Relaxed structures from a DFT study of S at the asymmetric 52.2° grain boundary (3 -4 0)/(2 -11 10) (Σ75) in fcc Rh

They can include metastable forms and reference structures, such as a clean host or a free molecule. Learned potentials proposed many of the starting structures, and made any amorphous part.

A form of the boundary (234 Rh and 8 S atoms), relaxed in r2SCAN:
242
Lattice="9.6897 0 -0.0016 2.2361 11.1804 0.0071 2.8894 4.1754 31.1299" pbc="T T T"
Rh 3.534 0.258 0.182
Rh 4.284 3.99 0.212
Rh 5.034 7.714 0.183
Rh 0.928 0.786 0.571
Rh 1.676 4.51 0.571
Rh 2.422 8.237 0.564
Rh 8.753 5.034 0.933
Rh 8.01 1.302 0.963
Rh 9.509 8.759 0.952
Rh 5.395 1.823 1.326
Rh 6.148 5.557 1.324
Rh 6.894 9.281 1.321
Rh 2.786 2.345 1.709
Rh 3.537 6.08 1.718
Rh 4.283 9.805 1.689
Rh 9.866 2.865 2.081
Rh 10.62 6.598 2.077
Rh 11.369 10.327 2.102
Rh 8.016 7.14 2.438
Rh 7.253 3.389 2.473
Rh 8.754 10.847 2.473
Rh 4.649 3.915 2.84
Rh 5.401 7.646 2.844
Rh 6.137 11.36 2.836
Rh 1.285 0.695 3.239
Rh 2.04 4.44 3.221
Rh 2.796 8.178 3.22
Rh 8.38 1.215 3.648
Rh 9.126 4.963 3.552
Rh 9.868 8.708 3.617
Rh 5.779 1.732 3.985
Rh 6.53 5.503 3.957
Rh 7.268 9.198 3.968
Rh 3.149 2.23 4.414
Rh 3.931 6.048 4.36
Rh 4.66 9.704 4.372
Rh 10.996 6.574 4.715
Rh 10.219 2.785 4.75
Rh 11.72 10.209 4.79
Rh 8.364 7.076 5.104
Rh 9.13 10.742 5.148
Rh 7.645 3.302 5.156
Rh 5.095 3.871 5.482
Rh 5.79 7.584 5.531
Rh 6.507 11.195 5.481
Rh 2.383 4.408 5.812
Rh 3.178 8.081 5.924
Rh 3.929 11.77 5.927
Rh 9.512 4.936 6.094
Rh 10.222 8.56 6.349
Rh 8.671 1.193 6.381
Rh 6.891 5.418 6.54
Rh 6.063 1.629 6.668
S 3.632 2.721 6.67
Rh 7.683 9.134 6.804
Rh 4.338 5.95 7.067
Rh 5.037 9.639 7.13
Rh 11.395 6.362 7.32
Rh 11.968 10.042 7.533
Rh 8.749 6.804 7.714
S 12.595 12.196 7.84
Rh 8.983 3.397 7.865
S 7.87 11.026 7.944
Rh 5.857 12.251 8.113
Rh 3.047 4.073 8.363
Rh 6.296 7.282 8.479
Rh 3.37 7.899 8.721
Rh 6.817 4.543 8.84
Rh 9.809 10.439 8.941
Rh 7.202 1.932 8.97
Rh 10.413 7.885 9.188
Rh 10.466 5.111 9.32
S 5.18 9.027 9.282
Rh 1.216 2.486 9.401
Rh 3.88 10.958 9.543
Rh 4.588 5.652 9.778
Rh 4.965 3.014 9.91
Rh 8.002 8.812 10.121
Rh 7.582 11.543 10.109
Rh 8.309 6.215 10.295
Rh 8.655 3.548 10.451
Rh 11.29 12.041 10.58
Rh 11.739 9.421 10.725
Rh 2.378 6.749 10.844
Rh 2.747 4.091 10.935
Rh 5.37 12.634 11.072
Rh 5.76 9.941 11.212
Rh 6.096 7.301 11.289
Rh 6.455 4.664 11.457
Rh 6.846 1.977 11.607
Rh 9.447 10.484 11.694
Rh 9.823 7.841 11.819
Rh 10.178 5.189 11.949
Rh 10.559 2.521 12.08
Rh 3.496 11.061 12.219
Rh 3.865 8.395 12.362
Rh 4.228 5.751 12.453
Rh 4.603 3.087 12.589
Rh 7.23 11.6 12.743
Rh 7.599 8.937 12.834
Rh 7.949 6.289 12.982
Rh 8.32 3.627 13.105
Rh 10.942 12.141 13.235
Rh 11.323 9.492 13.354
Rh 11.676 6.842 13.48
Rh 2.354 4.18 13.6
Rh 4.987 12.696 13.725
Rh 5.355 10.037 13.865
Rh 5.723 7.38 13.958
Rh 6.093 4.725 14.126
Rh 6.467 2.067 14.243
Rh 9.082 10.582 14.354
Rh 9.452 7.93 14.495
Rh 9.811 5.272 14.601
Rh 10.198 2.612 14.746
Rh 12.819 11.13 14.871
Rh 3.493 8.471 15.004
Rh 3.86 5.814 15.119
Rh 4.232 3.161 15.246
Rh 6.845 11.679 15.382
Rh 7.219 9.012 15.479
Rh 7.591 6.364 15.648
Rh 7.965 3.698 15.745
Rh 10.578 12.216 15.882
Rh 10.95 9.563 16.009
Rh 11.317 6.905 16.123
Rh 1.991 4.247 16.257
Rh 4.612 12.765 16.382
Rh 4.999 10.105 16.527
Rh 5.358 7.447 16.633
Rh 5.727 4.794 16.773
Rh 8.343 13.31 16.885
Rh 8.717 10.652 17.001
Rh 9.087 7.997 17.169
Rh 9.455 5.34 17.263
Rh 9.823 2.681 17.402
Rh 12.456 11.197 17.528
Rh 3.134 8.535 17.647
Rh 3.487 5.884 17.774
Rh 3.868 3.235 17.892
Rh 6.49 11.75 18.023
Rh 6.861 9.088 18.145
Rh 7.211 6.439 18.294
Rh 7.58 3.777 18.385
Rh 10.207 12.29 18.538
Rh 10.582 9.626 18.674
Rh 10.945 6.982 18.765
Rh 11.314 4.315 18.908
Rh 4.251 12.856 19.048
Rh 4.632 10.187 19.178
Rh 4.986 7.535 19.308
Rh 5.363 4.892 19.433
Rh 7.964 13.4 19.521
Rh 8.355 10.712 19.67
Rh 8.714 8.076 19.838
Rh 9.05 5.435 19.916
Rh 9.44 2.743 20.055
Rh 12.063 11.286 20.193
Rh 12.432 8.627 20.284
Rh 3.071 5.956 20.402
Rh 3.52 3.336 20.547
Rh 6.155 11.829 20.677
Rh 6.501 9.162 20.832
Rh 7.227 3.833 21.019
Rh 6.808 6.565 21.007
Rh 9.845 12.362 21.218
Rh 10.222 9.725 21.349
Rh 10.93 4.419 21.585
Rh 13.594 12.891 21.726
S 9.63 6.349 21.845
Rh 4.343 10.266 21.808
Rh 4.397 7.491 21.94
Rh 5.001 4.937 22.186
Rh 7.608 13.445 22.158
Rh 7.993 10.834 22.288
Rh 11.44 7.477 22.406
Rh 8.514 8.094 22.649
Rh 11.763 11.303 22.764
Rh 8.953 3.126 23.015
S 6.939 4.35 23.184
S 2.215 3.18 23.287
Rh 5.827 11.98 23.262
Rh 6.061 8.572 23.414
Rh 2.841 5.335 23.595
Rh 3.415 9.015 23.807
Rh 9.773 5.737 23.997
Rh 10.472 9.427 24.061
Rh 7.127 6.242 24.323
S 11.178 12.655 24.458
Rh 8.747 13.747 24.46
Rh 7.919 9.958 24.588
Rh 6.139 14.184 24.746
Rh 4.588 6.816 24.778
Rh 5.298 10.44 25.033
Rh 10.881 3.607 25.2
Rh 11.632 7.295 25.204
Rh 12.427 10.968 25.316
Rh 8.303 4.182 25.646
Rh 9.02 7.793 25.597
Rh 9.715 11.505 25.645
Rh 5.68 4.635 25.98
Rh 6.446 8.3 26.024
Rh 7.165 12.075 25.971
Rh 3.09 5.168 26.338
Rh 3.814 8.803 26.413
Rh 4.591 12.591 26.377
Rh 11.661 13.146 26.714
Rh 10.15 5.673 26.755
Rh 10.879 9.329 26.768
Rh 9.031 13.645 27.143
Rh 7.542 6.179 27.16
Rh 8.28 9.874 27.17
Rh 4.942 6.669 27.511
Rh 6.43 14.162 27.48
Rh 5.684 10.413 27.576
Rh 12.013 7.198 27.908
Rh 12.77 10.937 27.907
Rh 13.524 14.681 27.888
Rh 8.673 4.017 28.292
Rh 9.409 7.731 28.284
Rh 10.161 11.462 28.288
Rh 6.056 4.529 28.655
Rh 6.794 8.237 28.689
Rh 7.557 11.988 28.655
Rh 3.441 5.049 29.026
Rh 4.944 12.511 29.046
Rh 4.19 8.779 29.051
Rh 10.527 5.572 29.439
Rh 11.273 9.296 29.409
Rh 12.024 13.032 29.418
Rh 7.916 6.096 29.806
Rh 8.662 9.819 29.803
Rh 9.415 13.554 29.801
Rh 5.301 6.618 30.176
Rh 6.056 10.343 30.194
Rh 6.8 14.075 30.165
Rh 12.388 7.14 30.563
Rh 13.133 10.867 30.556
Rh 13.881 14.591 30.557
Rh 9.776 7.663 30.944
Rh 10.526 11.386 30.916
Rh 11.276 15.118 30.945

The guest in the perfect crystal (144 Rh and 1 S atoms), relaxed in r2SCAN:
145
Lattice="13.9644 0 0 0.2586 13.962 0 6.465 -7.1031 10.1367" pbc="T T T"
Rh 14.179 13.918 0.006
Rh 9.044 12.503 0.147
Rh 11.615 13.224 0.076
Rh 6.467 11.77 0.216
Rh 3.874 11.05 0.284
Rh 12.665 9.596 0.426
Rh 1.284 10.313 0.356
Rh 10.08 8.872 0.492
Rh 4.922 7.431 0.638
Rh 7.498 8.147 0.56
Rh 2.346 6.731 0.733
Rh 11.106 5.244 0.847
Rh 13.671 5.989 0.803
Rh 8.54 4.509 0.917
Rh 5.996 3.788 0.981
Rh 12.098 1.575 1.194
Rh 3.517 3.107 1.217
Rh 6.988 0.121 1.346
Rh 9.555 0.856 1.274
Rh 14.576 2.289 1.295
Rh 4.422 -0.619 1.44
Rh 2.042 12.6 1.512
Rh 10.854 11.177 1.623
Rh 13.43 11.893 1.558
Rh 8.272 10.453 1.692
Rh 3.103 9.01 1.837
Rh 5.685 9.73 1.761
Rh 14.476 8.281 1.911
Rh 9.306 6.822 2.039
Rh 11.886 7.554 1.975
Rh 6.73 6.097 2.114
Rh 4.149 5.408 2.204
Rh 12.895 3.943 2.342
Rh 15.507 4.668 2.298
Rh 10.333 3.18 2.398
Rh 7.764 2.446 2.47
Rh 5.201 1.688 2.563
Rh 13.944 0.22 2.703
Rh 2.588 0.964 2.653
Rh 8.788 -1.197 2.82
Rh 11.364 -0.471 2.752
Rh 6.207 -1.929 2.892
Rh 15.251 10.574 3.038
Rh 3.875 11.307 2.967
Rh 12.666 9.852 3.105
Rh 7.492 8.402 3.23
Rh 10.081 9.13 3.163
Rh 4.914 7.683 3.317
Rh 16.291 6.959 3.395
Rh 11.108 5.495 3.523
Rh 13.699 6.228 3.463
Rh 8.53 4.762 3.59
Rh 5.949 4.031 3.664
Rh 3.356 3.306 3.783
Rh 9.568 1.123 3.943
Rh 12.148 1.853 3.871
Rh 14.74 2.584 3.851
Rh 6.988 0.389 4.019
Rh 4.396 -0.344 4.095
Rh 13.179 -1.802 4.234
Rh 15.764 -1.073 4.167
Rh 10.602 -2.52 4.289
Rh 5.681 9.991 4.43
Rh 8.272 10.717 4.354
Rh 17.061 9.258 4.511
Rh 11.894 7.799 4.642
Rh 14.477 8.527 4.584
Rh 9.302 7.068 4.704
Rh 6.717 6.339 4.779
Rh 15.516 4.894 4.944
Rh 4.137 5.623 4.869
Rh 12.924 4.163 5.006
Rh 7.757 2.704 5.137
Rh 10.341 3.436 5.064
Rh 5.173 1.971 5.218
Rh 16.546 1.245 5.295
Rh 11.38 -0.198 5.414
Rh 13.958 0.52 5.359
Rh 8.795 -0.926 5.482
Rh 17.571 -2.389 5.629
Rh 6.199 -1.656 5.553
Rh 14.992 -3.123 5.705
Rh 12.412 -3.853 5.777
Rh 10.078 9.378 5.797
Rh 7.498 8.656 5.866
Rh 4.905 7.931 5.984
Rh 13.71 6.467 6.125
Rh 16.288 7.2 6.059
Rh 11.119 5.734 6.185
Rh 5.94 4.279 6.331
Rh 8.527 5.003 6.253
Rh 17.326 3.56 6.418
Rh 12.152 2.11 6.543
Rh 14.737 2.832 6.486
Rh 9.567 1.388 6.611
Rh 6.979 0.655 6.682
Rh 15.771 -0.803 6.829
Rh 18.352 -0.071 6.756
Rh 10.616 -2.22 6.945
Rh 13.195 -1.528 6.896
Rh 8.007 -2.964 6.995
Rh 5.394 -3.688 7.085
Rh 16.796 -4.446 7.178
Rh 11.923 8.019 7.306
Rh 14.485 8.782 7.25
Rh 6.705 6.554 7.444
Rh 9.311 7.294 7.35
Rh 18.088 5.865 7.534
Rh 15.512 5.14 7.609
Rh 10.342 3.681 7.737
Rh 12.932 4.408 7.673
Rh 7.751 2.952 7.811
Rh 19.133 2.232 7.887
Rh 13.964 0.785 8.025
Rh 16.546 1.509 7.956
Rh 8.812 -0.638 8.136
Rh 11.388 0.069 8.09
Rh 6.173 -1.381 8.208
Rh 17.571 -2.122 8.302
Rh 7.078 -5.107 8.432
Rh 9.984 -4.289 8.353
Rh 15.005 -2.856 8.374
Rh 12.462 -3.575 8.454
Rh 18.564 -5.788 8.667
Rh 16.278 7.453 8.731
Rh 11.146 5.973 8.845
Rh 13.712 6.718 8.802
Rh 8.508 5.231 8.915
Rh 19.896 4.531 9.01
Rh 17.32 3.815 9.088
Rh 12.153 2.366 9.222
Rh 14.738 3.09 9.156
Rh 9.57 1.649 9.292
Rh 18.351 0.192 9.432
Rh 6.98 0.912 9.364
Rh 15.774 -0.541 9.501
Rh 10.639 -1.956 9.642
Rh 13.203 -1.262 9.572
Rh 7.955 -2.505 9.697
Rh 19.342 -3.438 9.784
Rh 14.233 -4.92 9.929
S 8.53 -4.552 9.892
Rh 16.792 -4.183 9.856
Rh 11.683 -5.665 10.001
Rh 9.105 -6.598 10.088

The guest in the perfect crystal (144 Rh and 1 S atoms), relaxed in r2SCAN:
145
Lattice="13.9644 0 0 0.2586 13.962 0 6.465 -7.1031 10.1367" pbc="T T T"
Rh 13.97 13.649 0.032
Rh 9.022 12.485 0.149
Rh 11.517 13.195 0.077
Rh 6.472 11.755 0.218
Rh 3.873 11.049 0.283
Rh 12.659 9.564 0.429
Rh 1.284 10.317 0.354
Rh 10.08 8.852 0.499
Rh 4.914 7.414 0.632
Rh 7.495 8.134 0.555
Rh 2.335 6.701 0.711
Rh 11.112 5.24 0.846
Rh 13.711 5.958 0.785
Rh 8.536 4.507 0.916
Rh 5.965 3.782 0.988
Rh 3.385 3.065 1.065
Rh 12.134 1.596 1.204
Rh 7.005 0.129 1.348
Rh 9.566 0.863 1.272
Rh 14.681 2.573 1.428
Rh 4.479 -0.658 1.476
Rh 2.067 12.616 1.492
Rh 10.843 11.156 1.631
Rh 13.405 11.806 1.624
Rh 8.275 10.44 1.693
Rh 3.102 9 1.833
Rh 5.684 9.719 1.754
Rh 14.479 8.267 1.908
Rh 9.306 6.812 2.043
Rh 11.893 7.535 1.982
Rh 6.721 6.085 2.11
Rh 4.148 5.369 2.19
Rh 15.555 4.741 2.316
Rh 10.336 3.187 2.398
Rh 12.85 3.981 2.384
Rh 5.175 1.717 2.534
Rh 7.764 2.452 2.465
Rh 2.595 0.988 2.628
Rh 11.378 -0.469 2.746
Rh 13.956 0.255 2.698
Rh 8.801 -1.195 2.819
Rh 6.237 -1.94 2.901
Rh 15.253 10.571 3.041
Rh 3.879 11.305 2.96
Rh 12.658 9.816 3.129
Rh 7.496 8.397 3.203
Rh 10.086 9.116 3.176
Rh 4.911 7.673 3.309
Rh 16.303 6.98 3.406
Rh 11.091 5.509 3.547
Rh 13.702 6.236 3.474
Rh 8.528 4.757 3.591
Rh 3.361 3.307 3.737
Rh 5.949 4.032 3.664
Rh 9.575 1.131 3.937
Rh 12.155 1.853 3.873
Rh 14.743 2.59 3.926
Rh 6.991 0.399 4.009
Rh 15.767 -1.06 4.147
Rh 4.404 -0.338 4.087
Rh 13.185 -1.803 4.236
Rh 10.607 -2.526 4.298
Rh 5.68 9.99 4.415
Rh 8.289 10.713 4.351
Rh 17.066 9.268 4.509
Rh 14.481 8.531 4.591
Rh 9.299 7.073 4.717
Rh 11.888 7.792 4.667
Rh 6.718 6.338 4.775
Rh 4.138 5.617 4.864
Rh 12.925 4.17 5.02
Rh 15.521 4.904 4.955
Rh 7.759 2.703 5.137
Rh 10.341 3.431 5.071
Rh 5.176 1.973 5.208
Rh 16.559 1.243 5.291
Rh 11.383 -0.205 5.419
Rh 13.964 0.517 5.361
Rh 6.208 -1.649 5.547
Rh 8.808 -0.905 5.465
Rh 17.557 -2.372 5.611
Rh 14.995 -3.116 5.709
Rh 12.414 -3.85 5.782
Rh 7.491 8.649 5.795
Rh 10.084 9.387 5.852
Rh 4.913 7.932 5.986
Rh 13.709 6.476 6.139
Rh 16.293 7.205 6.065
Rh 11.121 5.737 6.198
Rh 5.946 4.275 6.325
Rh 8.532 5.011 6.265
Rh 17.33 3.555 6.41
Rh 12.154 2.102 6.547
Rh 14.753 2.826 6.514
Rh 9.571 1.381 6.615
Rh 6.986 0.647 6.684
Rh 15.771 -0.808 6.828
Rh 4.396 -0.088 6.75
Rh 13.187 -1.532 6.899
Rh 5.348 -3.656 7.041
Rh 8.058 -2.891 6.97
Rh 10.614 -2.251 6.966
Rh 16.798 -4.439 7.177
Rh 11.898 8.054 7.332
Rh 14.487 8.787 7.255
Rh 6.718 6.585 7.442
Rh 9.317 7.32 7.376
Rh 18.103 5.867 7.538
Rh 15.522 5.139 7.611
Rh 10.347 3.676 7.738
Rh 12.958 4.391 7.669
Rh 7.756 2.945 7.808
Rh 19.125 2.19 7.872
Rh 13.962 0.772 8.025
Rh 16.551 1.491 7.958
Rh 11.381 0.053 8.097
Rh 7.182 -4.852 8.249
Rh 6.212 -1.405 8.235
Rh 8.8 -0.662 8.163
Rh 17.576 -2.125 8.3
Rh 12.429 -3.582 8.446
Rh 14.999 -2.855 8.379
Rh 9.851 -4.299 8.513
Rh 18.6 -5.769 8.65
Rh 16.29 7.46 8.729
Rh 11.202 5.925 8.82
Rh 13.728 6.725 8.802
Rh 8.534 5.249 8.928
Rh 19.871 4.43 8.961
Rh 17.309 3.793 9.082
Rh 12.148 2.356 9.22
Rh 14.739 3.077 9.163
Rh 9.567 1.633 9.293
Rh 18.358 0.169 9.436
Rh 6.982 0.902 9.366
Rh 15.775 -0.551 9.502
Rh 10.609 -1.998 9.646
Rh 13.191 -1.271 9.573
Rh 8.032 -2.701 9.717
Rh 19.383 -3.437 9.785
Rh 14.265 -4.902 9.926
Rh 16.822 -4.18 9.856
S 7.496 -5.832 10.018
Rh 11.761 -5.608 9.998
Rh 9.429 -6.503 10.08

The guest in the perfect crystal (143 Rh and 1 S atoms), relaxed in r2SCAN:
144
Lattice="13.9644 0 0 0.2586 13.962 0 6.465 -7.1031 10.1367" pbc="T T T"
Rh 9.04 12.504 0.14
Rh 11.625 13.23 0.058
Rh 6.477 11.781 0.208
Rh 1.275 10.324 0.337
Rh 3.883 11.052 0.283
S 0.396 0.142 0.394
Rh 12.665 9.593 0.421
Rh 10.084 8.867 0.492
Rh 4.912 7.411 0.633
Rh 7.498 8.136 0.559
Rh 2.327 6.686 0.702
Rh 11.119 5.225 0.845
Rh 13.706 5.951 0.773
Rh 8.53 4.502 0.912
Rh 5.95 3.773 0.984
Rh 14.734 2.337 1.126
Rh 3.374 3.055 1.058
Rh 12.123 1.589 1.181
Rh 6.98 0.132 1.337
Rh 9.566 0.858 1.265
Rh 4.411 -0.603 1.411
Rh 13.422 11.89 1.538
Rh 2.081 12.612 1.482
Rh 10.857 11.177 1.618
Rh 8.274 10.448 1.69
Rh 3.102 9.001 1.826
Rh 5.688 9.725 1.758
Rh 14.479 8.269 1.899
Rh 9.311 6.812 2.04
Rh 11.894 7.537 1.969
Rh 6.725 6.086 2.123
Rh 4.137 5.358 2.181
Rh 12.934 3.902 2.325
Rh 1.559 4.645 2.262
Rh 10.34 3.179 2.395
Rh 5.172 1.715 2.532
Rh 7.755 2.442 2.463
Rh 2.602 0.994 2.623
Rh 11.369 -0.47 2.727
Rh 13.949 0.259 2.697
Rh 8.792 -1.197 2.815
Rh 6.208 -1.925 2.886
Rh 15.259 10.582 3.027
Rh 3.893 11.301 2.97
Rh 12.669 9.848 3.102
Rh 7.5 8.4 3.234
Rh 10.082 9.124 3.169
Rh 4.914 7.671 3.307
Rh 13.705 6.215 3.449
Rh 2.33 6.948 3.381
Rh 11.121 5.488 3.521
Rh 8.542 4.75 3.584
Rh 3.361 3.302 3.732
Rh 5.947 4.027 3.659
Rh 14.74 2.586 3.816
Rh 9.567 1.114 3.94
Rh 12.155 1.845 3.874
Rh 6.984 0.388 4.012
Rh 4.396 -0.341 4.084
Rh 13.192 -1.794 4.228
Rh 15.779 -1.075 4.166
Rh 10.605 -2.524 4.293
Rh 5.693 9.978 4.44
Rh 8.275 10.711 4.36
Rh 3.099 9.248 4.498
Rh 11.898 7.807 4.641
Rh 14.48 8.528 4.575
Rh 9.307 7.071 4.716
Rh 6.724 6.34 4.775
Rh 15.516 4.89 4.93
Rh 4.139 5.616 4.857
Rh 12.928 4.162 4.998
Rh 7.758 2.701 5.139
Rh 10.344 3.428 5.065
Rh 5.173 1.973 5.206
Rh 16.547 1.247 5.281
Rh 11.381 -0.208 5.416
Rh 13.963 0.525 5.371
Rh 8.792 -0.946 5.496
Rh 3.622 -2.391 5.631
Rh 6.204 -1.666 5.559
Rh 15.006 -3.128 5.708
Rh 12.411 -3.848 5.774
Rh 10.083 9.385 5.846
Rh 7.493 8.659 5.908
Rh 4.91 7.931 5.984
Rh 13.703 6.472 6.124
Rh 16.29 7.2 6.055
Rh 11.117 5.747 6.193
Rh 5.949 4.286 6.332
Rh 8.53 5.015 6.261
Rh 17.327 3.561 6.406
Rh 14.74 2.833 6.478
Rh 9.567 1.371 6.612
Rh 12.146 2.109 6.552
Rh 6.984 0.645 6.686
Rh 15.774 -0.809 6.829
Rh 4.4 -0.07 6.764
Rh 13.186 -1.537 6.896
Rh 8.019 -2.986 7.035
Rh 10.604 -2.263 6.97
Rh 5.428 -3.721 7.107
Rh 16.801 -4.443 7.173
Rh 11.89 8.055 7.321
Rh 14.477 8.785 7.252
Rh 9.292 7.325 7.384
Rh 18.11 5.877 7.54
Rh 6.712 6.597 7.45
Rh 15.515 5.146 7.604
Rh 10.348 3.683 7.738
Rh 12.929 4.42 7.671
Rh 7.756 2.96 7.808
Rh 5.168 2.225 7.88
Rh 13.962 0.775 8.032
Rh 16.546 1.503 7.956
Rh 11.378 0.049 8.097
Rh 6.206 -1.41 8.235
Rh 8.791 -0.678 8.167
Rh 17.582 -2.137 8.304
Rh 12.412 -3.59 8.446
Rh 14.994 -2.861 8.377
Rh 9.83 -4.319 8.52
Rh 18.607 -5.779 8.649
Rh 7.223 -5.044 8.557
Rh 16.291 7.459 8.727
Rh 13.703 6.732 8.794
Rh 8.522 5.257 8.912
Rh 11.12 6.003 8.872
Rh 19.9 4.542 8.998
Rh 14.738 3.088 9.15
Rh 17.323 3.817 9.082
Rh 12.152 2.364 9.224
Rh 9.568 1.636 9.29
Rh 18.357 0.175 9.435
Rh 6.978 0.904 9.361
Rh 15.775 -0.552 9.503
Rh 10.601 -2.004 9.643
Rh 13.186 -1.278 9.577
Rh 8.019 -2.732 9.718
Rh 19.385 -3.473 9.774
Rh 14.229 -4.917 9.924
Rh 16.798 -4.19 9.853
Rh 11.656 -5.64 9.997
Rh 9.069 -6.367 10.051
